Relaxed surfaces of CuMo3S4 (P-1)

Miller indices refer to the conventional cell with roughly a = 6.5 Å, b = 6.5 Å, c = 6.5 Å, alpha = 95.0°, beta = 95.0°, gamma = 95.0°. A slab's termination, or an adsorbate's site, needn't be the most stable one. Unless it was free, the lattice is the bulk crystal's, which may come from another functional.

A (001) slab with H added as an adsorbate (4 Cu, 1 H, 12 Mo and 16 S atoms), relaxed in RPBE with the first 21 atoms held:
33
Lattice="6.534 0 0 -0.7381 6.6107 0 0 0 26.5183" pbc="T T F"
S 4.464 2.338 6.213
S 1.367 1.067 6.683
Cu 5.761 0.529 6.872
Mo 2.349 3.256 6.965
S 3.513 5.391 7.244
S 0.368 4.313 7.855
Mo 3.37 1.07 8.11
Mo 4.564 3.453 8.422
Mo 1.091 2.195 8.986
Mo 2.319 4.577 9.318
S 5.305 1.336 9.538
S 2.138 0.26 10.114
Mo 3.337 2.336 10.568
S 4.401 4.559 10.693
S 1.133 3.306 11.162
Cu 0.113 5.384 11.37
Cu 4.4 5.936 12.648
S 4.118 1.403 12.856
S 0.85 0.15 13.325
Mo 1.914 2.374 13.45
S 3.113 4.449 13.905
S -0.055 3.351 14.521
Mo 2.95 0.136 14.672
Mo 4.173 2.526 15.002
Mo 0.716 1.218 15.57
Mo 1.909 3.578 15.929
S 4.924 0.343 16.113
Cu 5.515 4.993 16.396
S 1.079 5.869 16.766
Mo 2.937 1.392 17.018
S 3.96 3.606 17.307
H -0.161 1.783 17.694
S 0.987 2.501 17.983

A (001) slab with H added as an adsorbate (4 Cu, 1 H, 12 Mo and 16 S atoms), relaxed in RPBE with the first 21 atoms held:
33
Lattice="6.534 0 0 -0.7381 6.6107 0 0 0 26.5183" pbc="T T F"
S 4.464 2.338 6.213
S 1.367 1.067 6.683
Cu 5.761 0.529 6.872
Mo 2.349 3.256 6.965
S 3.513 5.391 7.244
S 0.368 4.313 7.855
Mo 3.37 1.07 8.11
Mo 4.564 3.453 8.422
Mo 1.091 2.195 8.986
Mo 2.319 4.577 9.318
S 5.305 1.336 9.538
S 2.138 0.26 10.114
Mo 3.337 2.336 10.568
S 4.401 4.559 10.693
S 1.133 3.306 11.162
Cu 0.113 5.384 11.37
Cu 4.4 5.936 12.648
S 4.118 1.403 12.856
S 0.85 0.15 13.325
Mo 1.914 2.374 13.45
S 3.113 4.449 13.905
S -0.052 3.374 14.488
Mo 2.909 0.132 14.7
Mo 4.162 2.532 15.036
Mo 0.703 1.261 15.588
Mo 1.894 3.619 15.91
S 4.912 0.36 16.001
S 0.972 5.925 16.783
Mo 2.861 1.454 17.072
Cu 6.018 4.176 17.165
H 4.616 0.426 17.419
S 3.879 3.628 17.359
S 0.751 2.338 17.805

A (001) slab (4 Cu, 12 Mo and 16 S atoms), relaxed in RPBE with the first 21 atoms held:
32
Lattice="6.534 0 0 -0.7381 6.6107 0 0 0 26.5183" pbc="T T F"
S 4.464 2.338 6.213
S 1.367 1.067 6.683
Cu 5.761 0.529 6.872
Mo 2.349 3.256 6.965
S 3.513 5.391 7.244
S 0.368 4.313 7.855
Mo 3.37 1.07 8.11
Mo 4.564 3.453 8.422
Mo 1.091 2.195 8.986
Mo 2.319 4.577 9.318
S 5.305 1.336 9.538
S 2.138 0.26 10.114
Mo 3.337 2.336 10.568
S 4.401 4.559 10.693
S 1.133 3.306 11.162
Cu 0.113 5.384 11.37
Cu 4.4 5.936 12.648
S 4.118 1.403 12.856
S 0.85 0.15 13.325
Mo 1.914 2.374 13.45
S 3.113 4.449 13.905
S -0.034 3.346 14.534
Mo 2.944 0.135 14.697
Mo 4.18 2.536 15.009
Mo 0.705 1.236 15.622
Mo 1.908 3.595 15.955
S 4.895 0.399 16.147
Cu 5.486 5.239 16.735
S 1.12 5.881 16.828
Mo 2.924 1.439 17.064
S 3.99 3.636 17.276
S 0.847 2.382 17.798

A (001) slab with S added as an adsorbate (4 Cu, 12 Mo and 17 S atoms), relaxed in RPBE with the first 21 atoms held:
33
Lattice="6.534 0 0 -0.7381 6.6107 0 0 0 26.5183" pbc="T T F"
S 4.464 2.338 6.213
S 1.367 1.067 6.683
Cu 5.761 0.529 6.872
Mo 2.349 3.256 6.965
S 3.513 5.391 7.244
S 0.368 4.313 7.855
Mo 3.37 1.07 8.11
Mo 4.564 3.453 8.422
Mo 1.091 2.195 8.986
Mo 2.319 4.577 9.318
S 5.305 1.336 9.538
S 2.138 0.26 10.114
Mo 3.337 2.336 10.568
S 4.401 4.559 10.693
S 1.133 3.306 11.162
Cu 0.113 5.384 11.37
Cu 4.4 5.936 12.648
S 4.118 1.403 12.856
S 0.85 0.15 13.325
Mo 1.914 2.374 13.45
S 3.113 4.449 13.905
S -0.063 3.374 14.477
Mo 2.923 0.115 14.68
Mo 4.153 2.516 15.05
Mo 0.713 1.27 15.579
Mo 1.9 3.679 15.895
S 4.896 0.381 16.051
S 1.015 5.974 16.784
Cu -0.442 4.174 17.212
S 3.926 3.676 17.289
Mo 3.141 1.355 17.417
S 0.893 2.342 17.729
S 4.001 0.837 19.33

A (001) slab with S added as an adsorbate (4 Cu, 12 Mo and 17 S atoms), relaxed in RPBE with the first 21 atoms held:
33
Lattice="6.534 0 0 -0.7381 6.6107 0 0 0 26.5183" pbc="T T F"
S 4.464 2.338 6.213
S 1.367 1.067 6.683
Cu 5.761 0.529 6.872
Mo 2.349 3.256 6.965
S 3.513 5.391 7.244
S 0.368 4.313 7.855
Mo 3.37 1.07 8.11
Mo 4.564 3.453 8.422
Mo 1.091 2.195 8.986
Mo 2.319 4.577 9.318
S 5.305 1.336 9.538
S 2.138 0.26 10.114
Mo 3.337 2.336 10.568
S 4.401 4.559 10.693
S 1.133 3.306 11.162
Cu 0.113 5.384 11.37
Cu 4.4 5.936 12.648
S 4.118 1.403 12.856
S 0.85 0.15 13.325
Mo 1.914 2.374 13.45
S 3.113 4.449 13.905
S -0.007 3.334 14.551
Mo 2.947 0.141 14.677
Mo 4.218 2.558 14.987
Mo 0.677 1.21 15.639
Mo 1.951 3.596 15.96
S 4.852 0.431 16.157
Cu 5.485 5.347 16.804
S 1.14 5.887 16.775
Mo 2.917 1.439 17.143
S 4.06 3.659 17.216
S 0.702 2.476 17.756
S 1.968 1.636 19.315

A (001) slab (4 Cu, 12 Mo and 16 S atoms), relaxed in RPBE with the first 21 atoms held:
32
Lattice="6.534 0 0 -0.7381 6.6107 0 0 0 26.5183" pbc="T T F"
S 4.464 2.338 6.213
S 1.367 1.067 6.683
Cu 5.761 0.529 6.872
Mo 2.349 3.256 6.965
S 3.513 5.391 7.244
S 0.368 4.313 7.855
Mo 3.37 1.07 8.11
Mo 4.564 3.453 8.422
Mo 1.091 2.195 8.986
Mo 2.319 4.577 9.318
S 5.305 1.336 9.538
S 2.138 0.26 10.114
Mo 3.337 2.336 10.568
S 4.401 4.559 10.693
S 1.133 3.306 11.162
Cu 0.113 5.384 11.37
Cu 4.4 5.936 12.648
S 4.118 1.403 12.856
S 0.85 0.15 13.325
Mo 1.914 2.374 13.45
S 3.113 4.449 13.905
S -0.049 3.37 14.485
Mo 2.936 0.132 14.699
Mo 4.162 2.515 15.031
Mo 0.694 1.256 15.6
Mo 1.885 3.637 15.911
S 4.889 0.395 16.16
S 1.01 5.93 16.781
Mo 2.912 1.453 17.056
Cu 6.053 4.191 17.216
S 3.903 3.639 17.325
S 0.796 2.363 17.812
